Relaxed structures from a DFT study of Al on Y's site next to a vacancy of Y in Y2O3 (Ia-3)

They can include metastable forms, forms that only their symmetry keeps from distorting, and reference structures, such as a clean host or a free molecule. Many lattices were held, and may come from another functional. Learned potentials proposed many of the starting structures, and made any amorphous part.

A supercell with the defect (1 Al, 48 O and 30 Y atoms, charge -3), relaxed in HSE06:
79
Lattice="0 10.6089 0 0 0 -10.6089 -10.6089 0 0" pbc="T T T"
Y -5.258 0.014 -10.556
Y -5.297 5.33 -10.601
Y -2.614 7.625 -10.599
O -3.846 3.935 -9.561
O -9.102 6.673 -9.649
O -6.805 1.372 -9.518
O -1.703 9.086 -9.366
O -9.543 3.786 -9.255
O -6.303 9.096 -9.264
O -4.244 6.777 -9.227
O -3.975 1.06 -9.089
O -1.264 1.718 -9.094
O -6.671 4.253 -9.135
O -1.368 6.266 -9.137
O -9.102 9.373 -8.976
Y -5.313 2.642 -8.279
Y -0.036 8.01 -8.326
Y -2.298 0.036 -8
Y -8.324 5.295 -8.005
Y -2.985 5.277 -7.966
Y -7.643 10.569 -7.956
Y -0.039 2.648 -7.621
Y -5.279 7.954 -7.623
O -9.245 1.054 -6.853
O -6.66 6.304 -6.837
O -3.96 9.575 -6.765
O -4.256 3.796 -6.657
O -1.395 4.267 -6.743
O -9.583 6.724 -6.744
O -1.084 9.124 -6.673
O -6.358 1.477 -6.614
O -9.091 3.932 -6.358
O -6.775 9.179 -6.379
O -1.544 1.393 -6.304
O -3.809 6.663 -6.343
Y -7.987 7.57 -5.372
Y -0.019 0.011 -5.315
Y -8.046 2.259 -5.28
Y -10.603 5.299 -5.295
Y -5.305 5.283 -5.296
Y -2.639 8.32 -5.308
Y -5.374 10.547 -5.275
Y -2.649 2.984 -5.249
O -9.297 9.07 -4.649
O -1.469 6.704 -4.277
O -3.946 1.379 -4.248
O -6.818 3.872 -4.237
O -9.759 1.638 -4.123
O -1.055 3.859 -3.894
O -6.331 6.781 -3.934
O -4.276 9.093 -3.928
O -3.953 4.243 -3.764
O -9.204 6.331 -3.824
O -1.413 9.581 -3.803
O -6.912 0.797 -3.687
Y -10.502 8.089 -3.057
Y -5.38 2.612 -2.966
Y -3.004 0.036 -2.638
Y -7.605 5.331 -2.638
Y -2.264 5.335 -2.65
Al -7.936 0.037 -2.302
Y -10.531 2.548 -2.337
Y -5.302 7.984 -2.295
O -9.059 9.258 -1.851
O -1.534 1.285 -1.715
O -8.583 1.458 -1.473
O -9.203 4.267 -1.489
O -3.928 6.369 -1.514
O -6.59 9.731 -1.494
O -4.34 1.501 -1.361
O -6.321 3.876 -1.377
O -0.966 6.88 -1.39
O -1.491 4.008 -1.03
O -6.787 6.75 -1.049
O -3.803 9.236 -1.048
Y -2.596 2.327 -0.037
Y -7.924 2.966 -0.042
Y -10.588 5.303 -0.028
Y -8.023 8.409 -0.028

A supercell with the defect (1 Al, 48 O and 30 Y atoms, charge -3), relaxed in PBEsol:
79
Lattice="0 10.6089 0 0 0 -10.6089 -10.6089 0 0" pbc="T T T"
Y -5.261 0.011 -10.56
Y -5.298 5.327 -10.602
Y -2.618 7.619 -10.596
O -3.847 3.933 -9.562
O -9.109 6.676 -9.641
O -6.801 1.372 -9.517
O -1.702 9.09 -9.368
O -9.541 3.793 -9.252
O -6.305 9.098 -9.263
O -4.245 6.774 -9.225
O -3.972 1.063 -9.098
O -1.26 1.712 -9.101
O -6.672 4.253 -9.137
O -1.373 6.268 -9.139
O -9.108 9.377 -8.972
Y -5.314 2.642 -8.284
Y -0.039 8.009 -8.326
Y -2.299 0.037 -7.999
Y -8.327 5.297 -8.003
Y -2.991 5.276 -7.966
Y -7.638 10.569 -7.955
Y -0.04 2.649 -7.619
Y -5.281 7.954 -7.619
O -9.242 1.057 -6.847
O -6.662 6.303 -6.832
O -3.96 9.577 -6.766
O -4.255 3.799 -6.659
O -1.397 4.267 -6.744
O -9.585 6.731 -6.738
O -1.086 9.13 -6.672
O -6.355 1.476 -6.614
O -9.097 3.934 -6.36
O -6.774 9.179 -6.38
O -1.535 1.398 -6.306
O -3.814 6.666 -6.343
Y -7.986 7.567 -5.368
Y -0.016 0.014 -5.311
Y -8.041 2.263 -5.284
Y -2.648 2.988 -5.251
Y -10.605 5.299 -5.296
Y -5.305 5.283 -5.295
Y -2.641 8.324 -5.308
Y -5.373 10.548 -5.276
O -9.283 9.084 -4.629
O -3.94 1.379 -4.252
O -1.467 6.704 -4.279
O -6.814 3.877 -4.238
O -9.745 1.635 -4.115
O -1.053 3.856 -3.895
O -6.331 6.78 -3.932
O -4.276 9.097 -3.928
O -3.951 4.24 -3.768
O -9.204 6.331 -3.828
O -1.412 9.579 -3.809
O -6.902 0.811 -3.689
Y -10.506 8.082 -3.057
Y -5.38 2.609 -2.973
Y -2.264 5.335 -2.65
Y -3.009 0.036 -2.641
Y -7.601 5.33 -2.637
Al -7.951 0.035 -2.313
Y -10.532 2.555 -2.333
Y -5.303 7.982 -2.292
O -9.076 9.248 -1.831
O -1.53 1.281 -1.714
O -8.599 1.463 -1.468
O -9.201 4.272 -1.484
O -3.928 6.366 -1.51
O -6.594 9.717 -1.498
O -4.339 1.492 -1.367
O -6.32 3.871 -1.379
O -0.972 6.87 -1.393
O -3.807 9.232 -1.05
O -1.487 4.005 -1.035
O -6.786 6.745 -1.045
Y -2.599 2.323 -0.04
Y -7.925 2.971 -0.041
Y -10.59 5.303 -0.027
Y -8.024 8.405 -0.023

A supercell with the defect (1 Al, 48 O and 30 Y atoms, charge -3), relaxed in RPBE:
79
Lattice="0 10.6089 0 0 0 -10.6089 -10.6089 0 0" pbc="T T T"
Y -5.27 0.009 -10.566
Y -5.298 5.327 -10.602
Y -2.613 7.63 -10.604
O -3.833 3.933 -9.568
O -9.099 6.681 -9.648
O -6.814 1.369 -9.522
O -1.682 9.116 -9.41
O -9.548 3.782 -9.257
O -6.309 9.084 -9.275
O -4.247 6.79 -9.233
O -3.972 1.051 -9.089
O -1.219 1.693 -9.125
O -6.669 4.259 -9.121
O -1.366 6.267 -9.127
O -9.138 9.422 -8.998
Y -5.311 2.642 -8.277
Y -0.036 8.018 -8.338
Y -2.288 0.034 -8.01
Y -8.322 5.305 -8
Y -2.983 5.277 -7.967
Y -7.652 10.573 -7.963
Y -0.035 2.646 -7.628
Y -5.283 7.956 -7.63
O -9.246 1.051 -6.856
O -1.39 4.272 -6.756
O -6.658 6.3 -6.841
O -3.96 9.584 -6.784
O -4.26 3.786 -6.653
O -9.591 6.755 -6.73
O -1.07 9.113 -6.673
O -6.348 1.492 -6.61
O -9.082 3.942 -6.353
O -6.788 9.185 -6.384
O -1.545 1.388 -6.302
O -3.803 6.661 -6.338
Y -7.986 7.583 -5.358
Y -0.009 0.01 -5.307
Y -8.039 2.265 -5.28
Y -10.604 5.299 -5.291
Y -5.307 5.282 -5.294
Y -2.641 8.315 -5.313
Y -5.374 10.547 -5.278
Y -2.647 2.978 -5.248
O -9.224 9.133 -4.579
O -3.929 1.371 -4.256
O -1.484 6.697 -4.281
O -6.828 3.881 -4.242
O -9.747 1.631 -4.106
O -1.046 3.839 -3.892
O -6.33 6.793 -3.937
O -4.281 9.081 -3.934
O -3.958 4.242 -3.752
O -9.215 6.338 -3.807
O -1.406 9.582 -3.801
O -6.912 0.806 -3.691
Y -5.389 2.601 -2.969
Y -10.51 8.093 -3.032
Y -2.272 5.328 -2.651
Y -2.998 0.029 -2.636
Y -7.611 5.329 -2.633
Al -7.978 0.028 -2.332
Y -10.529 2.534 -2.317
Y -5.312 7.98 -2.298
O -9.123 9.273 -1.8
O -1.503 1.233 -1.687
O -8.608 1.447 -1.454
O -9.21 4.272 -1.495
O -3.932 6.361 -1.524
O -6.607 9.721 -1.524
O -4.341 1.503 -1.363
O -6.317 3.857 -1.372
O -0.957 6.888 -1.387
O -1.5 4.001 -1.024
O -6.804 6.742 -1.039
O -3.803 9.236 -1.045
Y -2.592 2.312 -0.037
Y -7.932 2.958 -0.036
Y -10.59 5.302 -0.027
Y -8.043 8.417 -0.031

A supercell with the defect (1 Al, 48 O and 30 Y atoms, charge -3), relaxed in r2SCAN:
79
Lattice="0 10.6089 0 0 0 -10.6089 -10.6089 0 0" pbc="T T T"
Y -5.261 0.008 -10.557
Y -5.299 5.328 -10.601
Y -2.617 7.623 -10.603
O -3.845 3.93 -9.562
O -9.106 6.682 -9.649
O -6.804 1.37 -9.518
O -1.699 9.1 -9.386
O -9.543 3.79 -9.253
O -6.311 9.092 -9.266
O -4.246 6.777 -9.225
O -3.97 1.061 -9.093
O -1.244 1.71 -9.109
O -6.674 4.254 -9.133
O -1.372 6.267 -9.137
O -9.12 9.398 -8.989
Y -5.313 2.642 -8.276
Y -0.038 8.014 -8.332
Y -2.294 0.038 -8.003
Y -8.323 5.302 -8.004
Y -2.985 5.274 -7.964
Y -7.646 10.571 -7.956
Y -0.034 2.65 -7.623
Y -5.281 7.953 -7.626
O -9.241 1.056 -6.851
O -6.661 6.298 -6.835
O -3.958 9.581 -6.772
O -4.257 3.793 -6.655
O -1.395 4.268 -6.744
O -9.589 6.738 -6.74
O -1.081 9.127 -6.677
O -6.353 1.479 -6.612
O -9.09 3.937 -6.357
O -6.777 9.178 -6.38
O -1.54 1.396 -6.306
O -3.81 6.664 -6.34
Y -7.985 7.574 -5.366
Y -0.017 0.014 -5.313
Y -8.04 2.263 -5.279
Y -10.603 5.299 -5.292
Y -5.306 5.28 -5.293
Y -2.641 8.319 -5.312
Y -5.374 10.547 -5.275
Y -2.647 2.98 -5.244
O -9.272 9.094 -4.627
O -1.47 6.705 -4.278
O -3.938 1.376 -4.25
O -6.818 3.874 -4.238
O -9.754 1.64 -4.117
O -1.049 3.852 -3.889
O -6.331 6.781 -3.932
O -4.279 9.089 -3.929
O -3.953 4.24 -3.758
O -9.207 6.333 -3.819
O -1.413 9.58 -3.809
O -6.914 0.797 -3.687
Y -5.386 2.603 -2.964
Y -10.507 8.09 -3.048
Y -2.268 5.333 -2.651
Y -3.003 0.028 -2.638
Y -7.609 5.328 -2.635
Al -7.943 0.034 -2.314
Y -10.528 2.545 -2.325
Y -5.309 7.982 -2.296
O -9.077 9.273 -1.843
O -1.522 1.263 -1.706
O -8.579 1.455 -1.476
O -9.202 4.266 -1.484
O -3.929 6.365 -1.513
O -6.595 9.73 -1.506
O -4.34 1.492 -1.364
O -6.318 3.868 -1.376
O -0.961 6.88 -1.393
O -1.492 4.004 -1.03
O -6.796 6.748 -1.044
O -3.808 9.229 -1.048
Y -2.599 2.321 -0.038
Y -7.926 2.961 -0.036
Y -10.589 5.303 -0.027
Y -8.034 8.415 -0.034
